Relaxed structures: SrPbHf2O6

In SrPbHf2O6, every Sr atom was replaced by Ca or Ba. Each began in the structure of SrPbHf2O6, and the atoms and the lattice relaxed within its symmetry.

SrPbHf2O6 (Imm2), relaxed in PBEsol (Quantum ESPRESSO):
{"group": "Imm2", "cell": {"a": 5.782, "b": 8.109, "c": 5.814}, "sites": [["Hf", "4d", 0, 0.2491, 0.4922], ["O", "2a", 0, 0, 0.5749], ["O", "2b", 0, 0.5, 0.4225], ["O", "8e", 0.2494, 0.2065, 0.2427], ["Pb", "2b", 0, 0.5, 0.9734], ["Sr", "2a", 0, 0, 0.0014]]}

SrPbHf2O6 (Imm2), relaxed in SG4 (VASP):
{"group": "Imm2", "cell": {"a": 5.772, "b": 8.101, "c": 5.804}, "sites": [["Hf", "4d", 0, 0.2492, 0.4921], ["O", "2a", 0, 0, 0.5702], ["O", "2b", 0, 0.5, 0.4261], ["O", "8e", 0.2497, 0.2092, 0.2429], ["Pb", "2b", 0, 0.5, 0.975], ["Sr", "2a", 0, 0, 0]]}

SrPbHf2O6 (Imm2), relaxed in LDA (GPAW):
{"group": "Imm2", "cell": {"a": 5.726, "b": 8.034, "c": 5.772}, "sites": [["Hf", "4d", 0, 0.2491, 0.4919], ["O", "2a", 0, 0, 0.5762], ["O", "2b", 0, 0.5, 0.4206], ["O", "8e", 0.25, 0.2948, 0.7432], ["Pb", "2b", 0, 0.5, 0.9725], ["Sr", "2a", 0, 0, 0.0013]]}

CaPbHf2O6 (Imm2), relaxed in PBEsol (Quantum ESPRESSO):
{"group": "Imm2", "cell": {"a": 5.761, "b": 8.021, "c": 5.728}, "sites": [["Ca", "2a", 0, 0, 0.0166], ["Hf", "4d", 0, 0.2488, 0.4939], ["O", "2a", 0, 0, 0.6057], ["O", "2b", 0, 0.5, 0.4132], ["O", "8e", 0.2395, 0.1961, 0.2314], ["Pb", "2b", 0, 0.5, 0.9784]]}

CaPbHf2O6 (Imm2), relaxed in SG4 (VASP):
{"group": "Imm2", "cell": {"a": 5.748, "b": 8.009, "c": 5.722}, "sites": [["Ca", "2a", 0, 0, 0.0151], ["Hf", "4d", 0, 0.2488, 0.4938], ["O", "2a", 0, 0, 0.6023], ["O", "2b", 0, 0.5, 0.4163], ["O", "8e", 0.2396, 0.1981, 0.2315], ["Pb", "2b", 0, 0.5, 0.9797]]}

CaPbHf2O6 (Imm2), relaxed in LDA (GPAW):
{"group": "Imm2", "cell": {"a": 5.704, "b": 7.945, "c": 5.685}, "sites": [["Ca", "2a", 0, 0, 0.0167], ["Hf", "4d", 0, 0.2486, 0.4939], ["O", "2a", 0, 0, 0.6074], ["O", "2b", 0, 0.5, 0.4117], ["O", "8e", 0.2396, 0.1948, 0.2315], ["Pb", "2b", 0, 0.5, 0.9776]]}

CaPbHf2O6 (Imm2), relaxed in r2SCAN (VASP):
{"group": "Imm2", "cell": {"a": 5.764, "b": 8.039, "c": 5.739}, "sites": [["Ca", "2a", 0, 0, 0.0139], ["Hf", "4d", 0, 0.249, 0.4936], ["O", "2a", 0, 0, 0.5988], ["O", "2b", 0, 0.5, 0.4181], ["O", "8e", 0.2405, 0.1994, 0.2325], ["Pb", "2b", 0, 0.5, 0.9795]]}

BaPbHf2O6 (Imm2), relaxed in SG4 (VASP):
{"group": "Imm2", "cell": {"a": 5.836, "b": 8.242, "c": 5.883}, "sites": [["Ba", "2a", 0, 0, 0.984], ["Hf", "4d", 0, 0.2474, 0.4879], ["O", "2a", 0, 0, 0.5253], ["O", "2b", 0, 0.5, 0.4972], ["O", "8e", 0.243, 0.2666, 0.7537], ["Pb", "2b", 0, 0.5, 0.9302]]}

BaPbHf2O6 (Imm2), relaxed in LDA (GPAW):
{"group": "Imm2", "cell": {"a": 5.805, "b": 8.192, "c": 5.861}, "sites": [["Ba", "2a", 0, 0, 0.9836], ["Hf", "4d", 0, 0.2469, 0.4866], ["O", "2a", 0, 0, 0.5285], ["O", "2b", 0, 0.5, 0.4983], ["O", "8e", 0.2418, 0.2689, 0.7547], ["Pb", "2b", 0, 0.5, 0.925]]}

CaPbHf2O6 (Imm2), held on the lattice of SrPbHf2O6, relaxed in PBEsol (Quantum ESPRESSO):
{"group": "Imm2", "cell": {"a": 5.782, "b": 8.109, "c": 5.814}, "sites": [["Ca", "2a", 0, 0, 0.0171], ["Hf", "4d", 0, 0.2491, 0.4936], ["O", "2a", 0, 0, 0.6009], ["O", "2b", 0, 0.5, 0.4158], ["O", "8e", 0.2405, 0.1974, 0.2324], ["Pb", "2b", 0, 0.5, 0.9766]]}

CaPbHf2O6 (Imm2), held on the lattice of SrPbHf2O6, relaxed in SG4 (VASP):
{"group": "Imm2", "cell": {"a": 5.772, "b": 8.101, "c": 5.804}, "sites": [["Ca", "2a", 0, 0, 0.0156], ["Hf", "4d", 0, 0.2491, 0.4936], ["O", "2a", 0, 0, 0.5973], ["O", "2b", 0, 0.5, 0.419], ["O", "8e", 0.2406, 0.1996, 0.2325], ["Pb", "2b", 0, 0.5, 0.9782]]}

CaPbHf2O6 (Imm2), held on the lattice of SrPbHf2O6, relaxed in LDA (GPAW):
{"group": "Imm2", "cell": {"a": 5.726, "b": 8.034, "c": 5.772}, "sites": [["Ca", "2a", 0, 0, 0.017], ["Hf", "4d", 0, 0.2489, 0.4936], ["O", "2a", 0, 0, 0.6028], ["O", "2b", 0, 0.5, 0.4145], ["O", "8e", 0.2407, 0.1961, 0.2326], ["Pb", "2b", 0, 0.5, 0.9754]]}

CaPbHf2O6 (Imm2), held on the lattice of SrPbHf2O6, relaxed in r2SCAN (VASP):
{"group": "Imm2", "cell": {"a": 5.791, "b": 8.129, "c": 5.821}, "sites": [["Ca", "2a", 0, 0, 0.0141], ["Hf", "4d", 0, 0.2493, 0.4933], ["O", "2a", 0, 0, 0.5941], ["O", "2b", 0, 0.5, 0.4208], ["O", "8e", 0.2415, 0.2009, 0.2334], ["Pb", "2b", 0, 0.5, 0.9778]]}
